Relaxed structures: amorphous In61Ga39 oxide

A learned potential made each cell by melting and quenching, and DFT then relaxed it at 0 K.

A cell of the glass, with its volume free (Ga15In25O60), relaxed in r2SCAN+rVV10:
100
Lattice="10.8759 0 0 0 10.8759 0 0 0 10.8759" pbc="T T T"
O 9.012 0.892 0.147
O 6.407 2.865 0.209
Ga 6.009 4.727 0.229
In 8.536 6.588 0.299
O 1.609 8.035 0.423
O 7.329 8.448 0.359
Ga 0.565 4.499 0.474
In 0.136 1.652 0.707
Ga 3.457 2.854 0.76
O 4.26 7.178 1.119
O 4.929 9.807 1.085
In 8.869 9.839 1.074
O 10.194 5.645 1.182
O 1.628 3.112 1.356
In 7.888 2.076 1.528
O 6.794 5.903 1.492
O 0.716 10.575 1.479
O 4.396 4.239 1.653
O 4.086 1.628 1.947
In 0.436 7.266 1.902
In 6.014 8.043 1.966
O 9.326 8.041 2.07
O 1.796 5.63 2.178
Ga 3.641 5.861 2.184
O 7.643 0.156 2.348
O 9.908 2.51 2.301
Ga 4.501 10.813 2.584
O 6.924 3.254 2.859
Ga 1.206 10.162 3.205
In 4.966 3.014 3.529
In 1.401 4.13 3.543
In 7.148 5.189 3.507
O 5.565 9.516 3.556
O 0.765 8.384 3.66
O 2.962 10.405 3.663
O 6.809 7.27 3.82
O 4.192 6.162 3.879
Ga 10.057 1.95 4.019
O 9.109 5.666 4.01
In 8.862 7.77 4.181
O 0.383 0.552 4.296
O 5.138 1.067 4.3
In 7.12 0.06 4.407
O 3.103 3.424 4.496
In 4.838 7.966 4.726
O 8.484 1.694 4.843
O 8.807 9.701 4.76
O 0.091 3.315 4.965
O 5.898 4.392 5.032
O 1.204 5.725 5.101
In 3.376 0.667 5.388
Ga 1.144 7.632 5.381
In 3.365 5.322 5.717
In 9.944 5.161 5.803
O 3.07 7.535 5.816
In 10.389 10.416 5.972
O 10.082 7.312 6.078
O 1.247 9.332 6.233
O 5.92 8.518 6.328
O 6.954 0.581 6.54
Ga 8.336 1.929 6.699
O 8.298 3.874 6.765
Ga 6.511 4.669 6.759
O 4.106 10.344 6.921
O 2.297 1.363 6.985
In 0.995 2.915 6.954
O 10.236 1.472 7.071
O 4.878 5.728 7.205
O 7.441 6.333 7.295
Ga 5.982 10.137 7.343
O 2.638 4.208 7.394
In 2.841 8.772 7.559
O 9.384 9.839 7.648
O 10.739 4.57 7.705
Ga 5.874 7.28 7.752
O 5.627 3.354 7.861
In 8.865 7.887 7.879
O 1.88 7.143 8.362
Ga 4.086 4.218 8.537
O 6.963 8.861 8.532
O 8.232 1.996 8.644
Ga 0.604 5.961 8.773
In 3.006 0.788 8.874
In 8.957 4.081 8.945
O 4.532 7.947 8.944
O 5.328 0.198 9.041
In 9.762 0.409 9.055
In 6.237 1.998 9.266
O 9.755 6.549 9.258
O 2.594 9.745 9.458
O 0.903 0.798 9.802
O 3.67 2.566 9.798
O 7.522 5.14 9.977
O 4.54 5.218 10.015
O 1.674 5.261 10.128
In 5.638 9.306 10.147
In 3.103 6.927 10.203
O 10.119 9.417 10.26
O 10.348 3.359 10.357
Ga 1.071 9.687 10.597
